Relaxed structures: R-3m Bi(01-12) on I4/mmm SrO2(001)

5 cells of Bi(01-12) on 9 of SrO2(001), with [21-3-2] along [100]; the film is strained by +4.7% and −1.1% in the plane and −0.4% along its normal. The learned potential PET-MAD placed the film on the substrate, for up to three pairs of terminations. DFT then relaxed up to 6 Å on each side of the interface, with the rest of the substrate held and the rest of the film rigid, and the same atoms of each slab alone.

The interface (Bi40O108Sr54), relaxed in r2SCAN+rVV10:
202
Lattice="10.595 0 0 0 10.595 0 0 0 44.8" pbc="T T F"
O 3.528 3.525 7.097
O 7.059 3.525 7.097
O 10.591 3.525 7.097
O 3.528 7.056 7.097
O 7.059 7.056 7.097
O 10.591 7.056 7.097
O 3.528 10.588 7.097
O 7.059 10.588 7.097
O 10.591 10.588 7.097
Sr 1.762 1.759 7.895
Sr 5.294 1.759 7.895
Sr 8.825 1.759 7.895
Sr 1.762 5.291 7.895
Sr 5.294 5.291 7.895
Sr 8.825 5.291 7.895
Sr 1.762 8.822 7.895
Sr 5.294 8.822 7.895
Sr 8.825 8.822 7.895
O 3.528 3.525 8.605
O 7.06 3.525 8.605
O 10.592 3.525 8.605
O 3.528 7.057 8.605
O 7.06 7.057 8.605
O 10.592 7.057 8.605
O 3.528 10.588 8.605
O 7.06 10.588 8.605
O 10.592 10.588 8.605
O 1.756 1.771 10.449
O 5.288 1.771 10.449
O 8.82 1.771 10.449
O 1.756 5.303 10.449
O 5.288 5.303 10.449
O 8.82 5.303 10.449
O 1.756 8.835 10.449
O 5.288 8.835 10.449
O 8.82 8.835 10.449
Sr 3.527 0 11.2
Sr 7.059 0 11.2
Sr 10.59 0 11.2
Sr 3.527 3.532 11.2
Sr 7.059 3.532 11.2
Sr 10.59 3.532 11.2
Sr 3.527 7.064 11.2
Sr 7.059 7.064 11.2
Sr 10.59 7.064 11.2
O 1.766 1.766 11.94
O 5.298 1.766 11.94
O 8.829 1.766 11.94
O 1.766 5.298 11.94
O 5.298 5.298 11.94
O 8.829 5.298 11.94
O 1.766 8.829 11.94
O 5.298 8.829 11.94
O 8.829 8.829 11.94
O 0 0 13.762
O 3.532 0 13.762
O 7.063 0 13.762
O 0 3.532 13.762
O 3.532 3.532 13.762
O 7.063 3.532 13.762
O 0 7.063 13.762
O 3.532 7.063 13.762
O 7.063 7.063 13.762
Sr 1.766 1.766 14.511
Sr 5.298 1.766 14.511
Sr 8.829 1.766 14.511
Sr 1.766 5.298 14.511
Sr 5.298 5.298 14.511
Sr 8.829 5.298 14.511
Sr 1.766 8.829 14.511
Sr 5.298 8.829 14.511
Sr 8.829 8.829 14.511
O 0 0 15.26
O 3.532 0 15.26
O 7.063 0 15.26
O 0 3.532 15.26
O 3.532 3.532 15.26
O 7.063 3.532 15.26
O 0 7.063 15.26
O 3.532 7.063 15.26
O 7.063 7.063 15.26
O 1.766 1.766 17.082
O 5.298 1.766 17.082
O 8.829 1.766 17.082
O 1.766 5.298 17.082
O 5.298 5.298 17.082
O 8.829 5.298 17.082
O 1.766 8.829 17.082
O 5.298 8.829 17.082
O 8.829 8.829 17.082
Sr 0 0 17.831
Sr 3.532 0 17.831
Sr 7.063 0 17.831
Sr 0 3.532 17.831
Sr 3.532 3.532 17.831
Sr 7.063 3.532 17.831
Sr 0 7.063 17.831
Sr 3.532 7.063 17.831
Sr 7.063 7.063 17.831
O 1.766 1.766 18.58
O 5.298 1.766 18.58
O 8.829 1.766 18.58
O 1.766 5.298 18.58
O 5.298 5.298 18.58
O 8.829 5.298 18.58
O 1.766 8.829 18.58
O 5.298 8.829 18.58
O 8.829 8.829 18.58
O 0 0 20.402
O 3.532 0 20.402
O 7.063 0 20.402
O 0 3.532 20.402
O 3.532 3.532 20.402
O 7.063 3.532 20.402
O 0 7.063 20.402
O 3.532 7.063 20.402
O 7.063 7.063 20.402
Sr 1.767 1.766 21.15
Sr 5.3 1.766 21.15
Sr 1.766 5.297 21.15
Sr 5.298 5.298 21.149
Sr 8.83 5.296 21.149
Sr 1.767 8.828 21.149
Sr 8.829 8.829 21.15
Sr 8.83 1.765 21.15
Sr 5.299 8.829 21.15
O 0.001 -0.001 21.888
O 3.534 -0.001 21.888
O 7.065 0 21.89
O 0.002 3.532 21.889
O 3.534 3.532 21.889
O 7.066 3.531 21.889
O 0 7.061 21.889
O 3.533 7.062 21.889
O 7.065 7.062 21.889
O 1.763 1.768 23.71
O 5.303 1.764 23.713
O 8.822 1.774 23.718
O 1.767 5.298 23.722
O 5.301 5.294 23.713
O 8.827 5.301 23.717
O 1.768 8.827 23.71
O 5.307 8.822 23.716
O 8.823 8.834 23.712
Sr 3.527 0.006 24.414
Sr 7.064 0 24.438
Sr -0.001 3.527 24.432
Sr 3.532 3.533 24.422
Sr 7.059 3.531 24.425
Sr 0 7.063 24.422
Sr 3.532 7.069 24.431
Sr 7.067 7.064 24.425
Sr 0.006 10.59 24.415
O 1.775 1.77 25.214
O 5.299 1.77 25.22
O 8.844 1.756 25.227
O 1.766 5.298 25.231
O 5.296 5.304 25.226
O 8.831 5.292 25.229
O 1.76 8.825 25.214
O 5.283 8.837 25.225
O 8.83 8.825 25.22
Bi 10.531 0.493 28.14
Bi 7.718 1.675 28.121
Bi 4.189 2.547 28.13
Bi 1.383 3.778 28.101
Bi 8.426 4.721 28.133
Bi 5.593 5.885 28.126
Bi 2.04 6.822 28.108
Bi 9.826 8.05 28.122
Bi 6.295 8.93 28.131
Bi 3.479 10.107 28.132
Bi 0.285 0.597 31.212
Bi 7.356 1.527 31.201
Bi 4.519 2.73 31.21
Bi 1.007 3.64 31.188
Bi 8.758 4.827 31.217
Bi 5.25 5.771 31.21
Bi 2.405 6.957 31.194
Bi 9.489 7.868 31.205
Bi 6.652 9.072 31.209
Bi 3.129 10 31.207
Bi 10.524 0.45 34.635
Bi 7.678 1.678 34.617
Bi 4.167 2.569 34.635
Bi 1.321 3.797 34.617
Bi 8.405 4.688 34.635
Bi 5.559 5.916 34.617
Bi 2.048 6.807 34.635
Bi 9.797 8.035 34.617
Bi 6.286 8.926 34.635
Bi 3.44 10.154 34.617
Bi 0.231 0.596 37.668
Bi 7.288 1.474 37.667
Bi 4.469 2.715 37.668
Bi 0.931 3.593 37.667
Bi 8.707 4.834 37.668
Bi 5.169 5.712 37.667
Bi 2.35 6.953 37.668
Bi 9.407 7.831 37.667
Bi 6.588 9.072 37.668
Bi 3.05 9.95 37.667

The strained slab of R-3m Bi(01-12) alone (Bi40), relaxed in r2SCAN+rVV10:
40
Lattice="10.595 0 0 0 10.595 0 0 0 23.04" pbc="T T F"
Bi 7.666 1.642 6.742
Bi 1.309 3.761 6.742
Bi 5.547 5.88 6.742
Bi 9.785 7.999 6.742
Bi 3.428 10.118 6.742
Bi 10.473 0.447 6.814
Bi 4.116 2.566 6.814
Bi 8.354 4.685 6.814
Bi 1.997 6.804 6.814
Bi 6.235 8.923 6.814
Bi 7.305 1.51 9.82
Bi 0.948 3.629 9.82
Bi 5.186 5.748 9.82
Bi 9.424 7.867 9.82
Bi 3.067 9.986 9.82
Bi 0.23 0.583 9.873
Bi 4.468 2.701 9.873
Bi 8.706 4.82 9.873
Bi 2.349 6.939 9.873
Bi 6.587 9.058 9.873
Bi 10.21 0.308 13.281
Bi 7.364 1.536 13.263
Bi 3.853 2.427 13.281
Bi 1.007 3.655 13.263
Bi 8.091 4.546 13.281
Bi 5.245 5.774 13.263
Bi 1.734 6.665 13.281
Bi 9.483 7.893 13.263
Bi 5.972 8.784 13.281
Bi 3.126 10.012 13.263
Bi 10.512 0.454 16.314
Bi 6.975 1.332 16.313
Bi 4.155 2.573 16.314
Bi 0.618 3.451 16.313
Bi 8.393 4.692 16.314
Bi 4.856 5.57 16.313
Bi 2.036 6.811 16.314
Bi 9.094 7.689 16.313
Bi 6.274 8.93 16.314
Bi 2.737 9.808 16.313
